Relaxed surfaces of CsC (P-62m)

Miller indices refer to the conventional cell with roughly a = 8.6 Å, c = 5.8 Å. A slab's termination, or an adsorbate's site, needn't be the most stable one. Unless it was free, the lattice is the bulk crystal's, which may come from another functional.

A (10-11) slab (36 C and 36 Cs atoms), relaxed in r2SCAN with the first 30 atoms held:
72
Lattice="10.4759 0 0 3.397 15.7009 0 0 0 30.3554" pbc="T T F"
Cs 7.215 6.081 12.389
Cs 3.675 13.931 12.389
Cs 11.277 7.288 12.848
Cs 7.738 15.139 12.848
Cs 7.936 1.683 13.308
Cs 4.397 9.533 13.308
C 9.974 4.497 13.909
C 6.435 12.347 13.909
Cs 1.509 1.94 14.091
Cs 8.445 9.791 14.091
C 4.737 2.136 14.686
C 11.673 9.986 14.686
C 10.693 4.821 14.894
C 7.153 12.671 14.894
Cs 3.675 5.448 15.178
Cs 10.612 13.298 15.178
C 6.435 7.624 15.462
C 13.371 15.475 15.462
C 5.454 2.459 15.669
C 12.39 10.309 15.669
Cs 7.738 4.748 16.264
Cs 4.199 12.599 16.264
C 0.217 0.098 16.447
C 7.153 7.948 16.447
Cs 10.612 7.612 17.047
Cs 7.072 15.463 17.047
Cs 7.738 0.969 17.507
Cs 4.199 8.82 17.507
Cs 0.857 3.214 17.967
Cs 7.794 11.065 17.967
Cs 4.131 13.244 8.1
Cs 4.823 0.297 8.837
Cs 11.936 8.072 8.783
C 3.592 10.446 9.273
Cs 5.568 7.918 9.388
Cs 8.888 0.503 9.522
C 6.738 2.681 9.667
C 5.245 15.583 10.029
C 3.916 11.112 10.294
C 7.531 3.28 10.443
C 9.31 8.575 10.551
Cs 10.651 4.054 10.724
C 9.993 14.065 10.731
C 1.703 0.902 10.759
C 3.019 6.22 10.832
Cs 7.131 11.828 10.772
C 8.168 8.849 11.01
Cs 4.223 3.299 11.41
Cs 11.289 11.083 11.375
C 10.761 14.3 11.704
C 3.811 6.493 11.773
C 2.839 6.067 18.591
C 9.745 13.808 18.647
Cs 4.924 3.569 18.974
Cs 11.872 11.383 18.995
C 8.65 4.401 19.351
C 3.563 6.479 19.538
Cs 7.079 7.136 19.563
C 4.814 11.736 19.622
C 10.431 14.228 19.619
C 8.239 3.273 19.733
Cs 3.491 15.023 19.659
C 2.742 1.105 19.903
C 9.795 9.041 20.067
C 5.493 10.952 20.342
C 3.674 1.273 20.735
Cs 7.318 13.946 20.842
Cs 11.06 5.745 20.947
C 10.577 8.952 21.051
Cs 3.265 8.894 21.54
Cs 6.765 1.133 21.558
Cs 8.036 10.28 22.236

A (10-10) slab (12 C and 12 Cs atoms), relaxed in r2SCAN:
24
Lattice="5.9654 0 0 0 8.6115 0 0 0 29.8232" pbc="T T F"
Cs 2.983 1.911 8.325
Cs 0 5.526 8.891
C 0.63 0.025 9.1
C 5.336 0.025 9.1
C 2.352 4.355 10.908
C 3.613 4.355 10.908
Cs 2.983 7.727 11.275
Cs 0 2.115 11.432
Cs 0 5.631 12.991
C 0.631 0.068 13.907
C 5.335 0.068 13.907
Cs 2.983 2.68 14.129
Cs 2.983 6.986 15.694
C 0.631 4.374 15.917
C 5.335 4.374 15.917
Cs 0 1.325 16.832
Cs 0 6.42 18.391
Cs 2.983 3.421 18.548
C 2.352 0.05 18.915
C 3.613 0.05 18.915
C 0.63 4.331 20.723
C 5.336 4.331 20.723
Cs 0 1.22 20.932
Cs 2.983 6.217 21.499

A (10-11) slab (18 C and 18 Cs atoms), relaxed in r2SCAN with the first 14 atoms held:
36
Lattice="8.6115 0 0 4.3057 9.5501 0 0 0 29.8955" pbc="T T F"
Cs 6.034 9.076 12.389
Cs 2.297 3.726 12.848
Cs 10.339 7.926 13.308
C 4.306 1.391 13.909
Cs 7.463 2.173 14.091
C 8.611 5.196 14.686
C 4.306 2.179 14.894
Cs 5.156 5.589 15.178
C 4.306 9 15.462
C 8.611 5.983 15.669
Cs 7.463 9.006 16.264
C 8.611 0.238 16.447
Cs 1.728 3.252 17.047
Cs 10.908 7.453 17.507
Cs 6.829 9.227 8.024
Cs 10.209 4.441 8.831
C 8.819 7.299 9.386
Cs 11.842 8.281 9.449
C 0.706 1.515 9.901
C 8.727 8.25 10.207
C 4.145 5.204 10.579
C 8.521 2.081 10.699
Cs 5.142 1.932 10.854
C 4.227 6.118 11.445
Cs 7.351 5.294 11.518
Cs 6.134 2.176 17.992
C 4.394 5.085 18.32
Cs 7.429 6.051 19.146
C 3.862 0.12 19.289
C 4.25 5.784 19.36
Cs 0.64 0.013 19.741
C 9.125 8.968 19.716
C 8.73 3.123 19.826
C 9.284 3.87 20.677
Cs 3.626 2.906 20.909
Cs 10.583 6.643 21.497

A (11-20) slab (18 C and 18 Cs atoms), relaxed in r2SCAN with the first 12 atoms held:
36
Lattice="5.9654 0 0 0 14.9155 0 0 0 28.7283" pbc="T T F"
Cs 0 7.458 12.496
Cs 0 1.989 13.356
Cs 0 12.926 13.356
C 2.353 0 14.505
C 3.612 0 14.505
C 0.631 4.972 14.505
C 5.335 4.972 14.505
C 0.631 9.944 14.505
C 5.335 9.944 14.505
Cs 2.983 7.458 15.355
Cs 2.983 2.993 16.233
Cs 2.983 11.923 16.233
Cs 0 0 8.307
Cs 0 5.378 8.984
Cs 0 9.538 8.984
C 2.352 7.458 10.103
C 3.614 7.458 10.103
C 0.631 2.434 10.218
C 5.335 2.434 10.218
C 0.631 12.482 10.218
C 5.335 12.482 10.218
Cs 2.983 0 11.119
Cs 2.983 4.421 11.836
Cs 2.983 10.494 11.836
Cs 0 0 16.864
Cs 0 5.535 17.69
Cs 0 9.38 17.69
C 2.353 7.458 18.702
C 3.612 7.458 18.702
C 0.631 2.509 18.903
C 5.334 2.509 18.903
C 0.631 12.407 18.903
C 5.334 12.407 18.903
Cs 2.983 0 19.663
Cs 2.983 4.445 20.161
Cs 2.983 10.47 20.161

A (11-21) slab (18 C and 18 Cs atoms), relaxed in r2SCAN with the first 12 atoms held:
36
Lattice="10.4759 0 0 -0.1425 10.4749 0 0 0 25.8459" pbc="T T F"
C 4.737 4.802 11.681
Cs 2.453 2.487 12.167
C 5.454 5.529 12.418
Cs 9.913 10.049 12.739
Cs 8.682 5.969 12.864
Cs 5.85 8.762 12.864
C 9.974 3.031 13.426
C 2.895 10.015 13.426
Cs 6.516 2.344 13.451
Cs 2.255 6.547 13.451
C 3.756 0.268 14.165
C 0.217 3.759 14.165
Cs 9.453 9.583 8.472
C 2.032 2.06 8.845
Cs 5.128 2.287 9.183
Cs 2.217 5.159 9.183
C 1.233 1.25 9.386
Cs 6.651 6.742 9.531
C 9.792 6.444 9.809
C 6.31 9.879 9.809
Cs 9.256 2.954 10.291
Cs 2.828 9.295 10.291
C 7.224 0.212 10.395
C 0.114 7.226 10.395
C 8.306 8.42 14.978
Cs 6.069 6.152 15.887
C 8.931 9.053 15.872
Cs 3.269 3.314 16.278
Cs 9.513 1.772 16.506
Cs 1.642 9.536 16.506
C 6.363 2.72 16.584
C 2.633 6.399 16.584
Cs 9.931 5.859 16.816
Cs 5.723 10.01 16.816
C 7.226 3.576 16.916
C 3.478 7.274 16.916
